Relaxed crystal structures

Sr3GeO4(O2) (Pbcn), relaxed in r2SCAN:
{"group": "Pbcn", "cell": {"a": 7.403, "b": 7.211, "c": 11.174}, "sites": [["Sr", "4c", 0, 0.9423, 0.25], ["Sr", "8d", 0.2185, 0.3411, 0.9898], ["Ge", "4c", 0, 0.4931, 0.25], ["O", "8d", 0.0754, 0.6338, 0.1292], ["O", "8d", 0.8199, 0.3675, 0.1855], ["O", "8d", 0.0388, 0.0615, 0.0463]]}

Na4Al3Ge3O12(OH) (R3c), relaxed in r2SCAN:
{"group": "R3c", "cell": {"a": 12.607, "c": 15.274}, "sites": [["Na", "6a", 0, 0, 0.152], ["Na", "18b", 0.8937, 0.7877, 0.9592], ["Al", "18b", -0.0006, 0.7504, 0.2579], ["Ge", "18b", -0.0004, 0.2489, 0.2579], ["O", "18b", 0.9083, 0.8171, 0.239], ["O", "18b", 0.8137, 0.6271, 0.0534], ["O", "18b", 0.9986, 0.278, 0.87], ["O", "18b", 0.2786, 0.2771, 0.8697], ["O", "6a", 0, 0, -0.0064], ["H", "6a", 0, 0, 0.9304]]}

Na4Ga3Ge3O12(OH) (R3c), relaxed in r2SCAN:
{"group": "R3c", "cell": {"a": 12.733, "c": 15.381}, "sites": [["Na", "6a", 0, 0, 0.151], ["Na", "18b", 0.895, 0.7914, 0.9623], ["Ga", "18b", 0.9987, 0.7499, 0.2598], ["Ge", "18b", 0.9999, 0.2486, 0.2597], ["O", "18b", 0.907, 0.8212, 0.2373], ["O", "18b", 0.8191, 0.6321, 0.0536], ["O", "18b", 0.9985, 0.2762, 0.8767], ["O", "18b", 0.2728, 0.2694, 0.872], ["O", "6a", 0, 0, 0.9956], ["H", "6a", 0, 0, 0.9329]]}

Na4Al3Ge3HO12 (P-43n), relaxed in r2SCAN:
{"group": "P-43n", "cell": {"a": 8.886}, "sites": [["Na", "8e", 0.1556, 0.1556, 0.1556], ["Al", "6d", 0.25, 0, 0.5], ["Ge", "6c", 0.25, 0.5, 0], ["O", "24i", 0.1399, 0.1405, 0.416], ["H", "2a", 0, 0, 0]]}

Na3LiGa3Ge3O12(OH) (R3c), relaxed in r2SCAN:
{"group": "R3c", "cell": {"a": 12.664, "c": 15.674}, "sites": [["Li", "6a", 0, 0, 0.2242], ["Na", "18b", 0.8974, 0.7959, 0.9591], ["Ga", "18b", 1.0006, 0.7505, 0.2614], ["Ge", "18b", 1.001, 0.2498, 0.2616], ["O", "18b", 0.9098, 0.827, 0.2454], ["O", "18b", 0.821, 0.6349, 0.0545], ["O", "18b", 1.0027, 0.2778, 0.8762], ["O", "18b", 0.2746, 0.2726, 0.8713], ["O", "6a", 0, 0, -0.0483], ["H", "6a", 0, 0, 0.8902]]}

Na4Al3Ge3O12(NO2) (P-4), relaxed in r2SCAN:
{"group": "P-4", "cell": {"a": 9.021, "c": 9.117}, "sites": [["Na", "4h", 0.1817, 0.6772, 0.9292], ["Na", "4h", 0.1718, 0.3338, 0.5709], ["Al", "1a", 0, 0, 0], ["Al", "1b", 0, 0, 0.5], ["Al", "4h", 0.2497, 0.5012, 0.2506], ["Ge", "1c", 0.5, 0.5, 0], ["Ge", "1d", 0.5, 0.5, 0.5], ["Ge", "4h", 0.2483, 0.0014, 0.7495], ["O", "4h", 0.146, 0.6474, 0.1768], ["O", "4h", 0.14, 0.3582, 0.3225], ["O", "4h", 0.4305, 0.6458, 0.8953], ["O", "4h", 0.4265, 0.3568, 0.6061], ["O", "4h", 0.1435, 0.9269, 0.8927], ["O", "4h", 0.1416, 0.0766, 0.6079], ["O", "4h", 0.0994, 0.5631, 0.7119], ["N", "2g", 0, 0.5, 0.7858]]}

Na4Al3Ge3O12(NO2) (Cc), no spin, relaxed in r2SCAN:
{"group": "Cc", "cell": {"a": 12.951, "b": 12.983, "c": 8.924, "beta": 90.24}, "sites": [["Na", "4a", 0.176, 0.2498, 0.176], ["Na", "4a", 0.8124, 0.25, 0.1855], ["Na", "4a", -0.0016, 0.4367, 0.8334], ["Na", "4a", -0.0015, 0.0634, 0.834], ["Al", "4a", 0.1233, 0.1263, 0.5096], ["Al", "4a", 0.3742, 0.8733, 0.5114], ["Al", "4a", 0.2485, 0.4991, 0.2611], ["Ge", "4a", 0.1234, 0.3735, 0.5096], ["Ge", "4a", 0.3741, 0.6267, 0.5117], ["Ge", "4a", 0.2486, 0.0009, 0.261], ["O", "4a", 0.1447, 0.2502, 0.4378], ["O", "4a", 0.8531, 0.2497, 0.4378], ["O", "4a", -0.0011, 0.111, 0.5827], ["O", "4a", -0.0005, 0.3889, 0.5826], ["O", "4a", 0.2875, 0.1085, 0.1587], ["O", "4a", 0.288, 0.391, 0.1588], ["O", "4a", 0.7121, 0.3937, 0.1551], ["O", "4a", 0.7116, 0.1068, 0.1551], ["O", "4a", 0.1411, 0.9626, 0.865], ["O", "4a", 0.1405, 0.5381, 0.8653], ["O", "4a", 0.8552, 0.537, 0.8678], ["O", "4a", 0.8556, 0.9626, 0.8684], ["O", "4a", 0.0285, 0.3314, 0.0435], ["O", "4a", 0.0265, 0.168, 0.0464], ["N", "4a", 0.9757, 0.2503, 0.0402]]}

Na4Al3Ge3O12(NO2) (Cc), relaxed in r2SCAN:
{"group": "Cc", "cell": {"a": 12.95, "b": 12.982, "c": 8.925, "beta": 90.24}, "sites": [["Na", "4a", 0.176, 0.2498, 0.176], ["Na", "4a", 0.8124, 0.2501, 0.1855], ["Na", "4a", -0.0016, 0.4365, 0.8335], ["Na", "4a", -0.0014, 0.0634, 0.8337], ["Al", "4a", 0.1234, 0.1263, 0.5095], ["Al", "4a", 0.3742, 0.8733, 0.5114], ["Al", "4a", 0.2486, 0.4991, 0.261], ["Ge", "4a", 0.1234, 0.3736, 0.5096], ["Ge", "4a", 0.3741, 0.6267, 0.5116], ["Ge", "4a", 0.2486, 0.0009, 0.2609], ["O", "4a", 0.1447, 0.2503, 0.4378], ["O", "4a", 0.8531, 0.2497, 0.4377], ["O", "4a", -0.0011, 0.111, 0.5827], ["O", "4a", -0.0005, 0.389, 0.5826], ["O", "4a", 0.2876, 0.1085, 0.1587], ["O", "4a", 0.288, 0.391, 0.1586], ["O", "4a", 0.7122, 0.3938, 0.155], ["O", "4a", 0.7116, 0.1068, 0.1551], ["O", "4a", 0.1411, 0.9625, 0.8649], ["O", "4a", 0.1406, 0.538, 0.8653], ["O", "4a", 0.8553, 0.537, 0.8678], ["O", "4a", 0.8557, 0.9626, 0.8683], ["O", "4a", 0.0278, 0.3315, 0.0446], ["O", "4a", 0.0271, 0.1681, 0.0455], ["N", "4a", 0.9756, 0.25, 0.0404]]}

Na4Al3Ge3O14H (Cc), no spin, relaxed in r2SCAN:
{"group": "Cc", "cell": {"a": 12.703, "b": 12.72, "c": 8.916, "beta": 89.37}, "sites": [["Na", "4a", 0.16, 0.2496, 0.164], ["Na", "4a", 0.8316, 0.2486, 0.1427], ["Na", "4a", -0.0184, 0.4117, 0.8339], ["Na", "4a", -0.0211, 0.0817, 0.8295], ["Al", "4a", 0.1107, 0.1251, 0.4943], ["Al", "4a", 0.3615, 0.8752, 0.4929], ["Al", "4a", 0.2346, 0.5023, 0.2423], ["Ge", "4a", 0.1102, 0.3749, 0.4924], ["Ge", "4a", 0.3607, 0.6261, 0.493], ["Ge", "4a", 0.2359, -0.003, 0.2439], ["O", "4a", 0.126, 0.2498, 0.4137], ["O", "4a", 0.8443, 0.2504, 0.4133], ["O", "4a", -0.0153, 0.1073, 0.5712], ["O", "4a", -0.0144, 0.3915, 0.5733], ["O", "4a", 0.2661, 0.1063, 0.1336], ["O", "4a", 0.2685, 0.391, 0.1368], ["O", "4a", 0.7026, 0.3853, 0.1396], ["O", "4a", 0.7044, 0.1126, 0.1326], ["O", "4a", 0.1265, 0.9707, 0.8547], ["O", "4a", 0.1238, 0.5319, 0.8502], ["O", "4a", 0.8472, 0.5329, 0.8483], ["O", "4a", 0.8447, 0.9649, 0.849], ["O", "4a", 0.9593, 0.2437, -0.0582], ["O", "4a", 0.0736, 0.2699, 0.9444], ["H", "4a", 0.1014, 0.2436, 0.8499]]}

Na4BeGaGe4O12(OH) (P1), relaxed in r2SCAN:
{"group": "P1", "cell": {"a": 7.63, "b": 7.626, "c": 7.629, "alpha": 110.45, "beta": 111.6, "gamma": 107.05}, "sites": [["Na", "1a", 0.305, 0.278, 0.291], ["Na", "1a", 0.9981, 0.0565, 0.7147], ["Na", "1a", 0.716, 0.0336, 0.0769], ["Na", "1a", 0.9662, 0.6774, 0.9687], ["Be", "1a", 0.7453, 0.2627, 0.5134], ["Ga", "1a", 0.2468, 0.7624, 0.5122], ["Ge", "1a", 0.7474, 0.5212, 0.2888], ["Ge", "1a", 0.2302, 0.49, 0.7354], ["Ge", "1a", 0.4879, 0.779, 0.2572], ["Ge", "1a", 0.5212, 0.2594, 0.7674], ["O", "1a", 0.5369, 0.5757, 0.2915], ["O", "1a", 0.2838, 0.2768, 0.7286], ["O", "1a", 0.4326, 0.7279, 0.9914], ["O", "1a", 0.7341, 0.4702, 0.0369], ["O", "1a", 0.716, 0.0218, 0.4351], ["O", "1a", 0.5812, 0.3075, 0.5884], ["O", "1a", 0.9904, 0.4247, 0.7237], ["O", "1a", 0.6963, 0.2953, 0.3039], ["O", "1a", 0.2589, 0.5331, 0.535], ["O", "1a", 0.9946, 0.7528, 0.4878], ["O", "1a", 0.4763, 0.0168, 0.7568], ["O", "1a", 0.2587, 0.7483, 0.2714], ["O", "1a", 0.9662, 0.9884, 0.9837], ["H", "1a", 0.8301, 0.889, 0.8468]]}

Na4Ga3Ge3O12(OH) (P63), relaxed in r2SCAN:
{"group": "P6_3", "cell": {"a": 12.441, "c": 5.223}, "sites": [["Na", "2b", "2/3", "1/3", 0.13], ["Na", "6c", 0.116, 0.2296, 0.4389], ["Ga", "6c", 0.0795, 0.4156, 0.935], ["Ge", "6c", 0.3281, 0.4114, 0.9336], ["O", "6c", 0.1777, 0.3552, 0.817], ["O", "6c", 0.1503, 0.5809, 0.8592], ["O", "6c", 0.0589, 0.3794, 0.2784], ["O", "6c", 0.3166, 0.3824, 0.2633], ["O", "2a", 0, 0, 0.5546], ["H", "2a", 0, 0, 0.7414]]}

Na4Ga3Ge3O12(OH) (Cc), relaxed in r2SCAN:
{"group": "Cc", "cell": {"a": 12.735, "b": 12.622, "c": 8.959, "beta": 90}, "sites": [["Na", "4a", 0.156, 0.2545, 0.153], ["Na", "4a", 0.8424, 0.2537, 0.153], ["Na", "4a", -0.0011, 0.3904, 0.86], ["Na", "4a", -0.0004, 0.0971, 0.8398], ["Ga", "4a", 0.1244, 0.1252, 0.4997], ["Ga", "4a", 0.3751, 0.8758, 0.5013], ["Ga", "4a", 0.2483, 0.5008, 0.2525], ["Ge", "4a", 0.1232, 0.376, 0.5026], ["Ge", "4a", 0.3746, 0.6247, 0.4998], ["Ge", "4a", 0.2499, 0.0014, 0.2512], ["O", "4a", 0.1381, 0.2549, 0.4096], ["O", "4a", 0.8604, 0.2467, 0.4093], ["O", "4a", 0.9959, 0.11, 0.5892], ["O", "4a", 0.0026, 0.3882, 0.5953], ["O", "4a", 0.2722, 0.115, 0.144], ["O", "4a", 0.7266, 0.3884, 0.1428], ["O", "4a", 0.1357, 0.977, 0.8557], ["O", "4a", 0.8625, 0.5194, 0.8601], ["O", "4a", 0.2765, 0.3847, 0.136], ["O", "4a", 0.722, 0.1181, 0.1381], ["O", "4a", 0.1318, 0.5227, 0.8691], ["O", "4a", 0.8665, 0.9743, 0.8637], ["O", "4a", -0.0007, 0.2355, 0.0154], ["H", "4a", -0.0005, 0.1734, 0.0782]]}
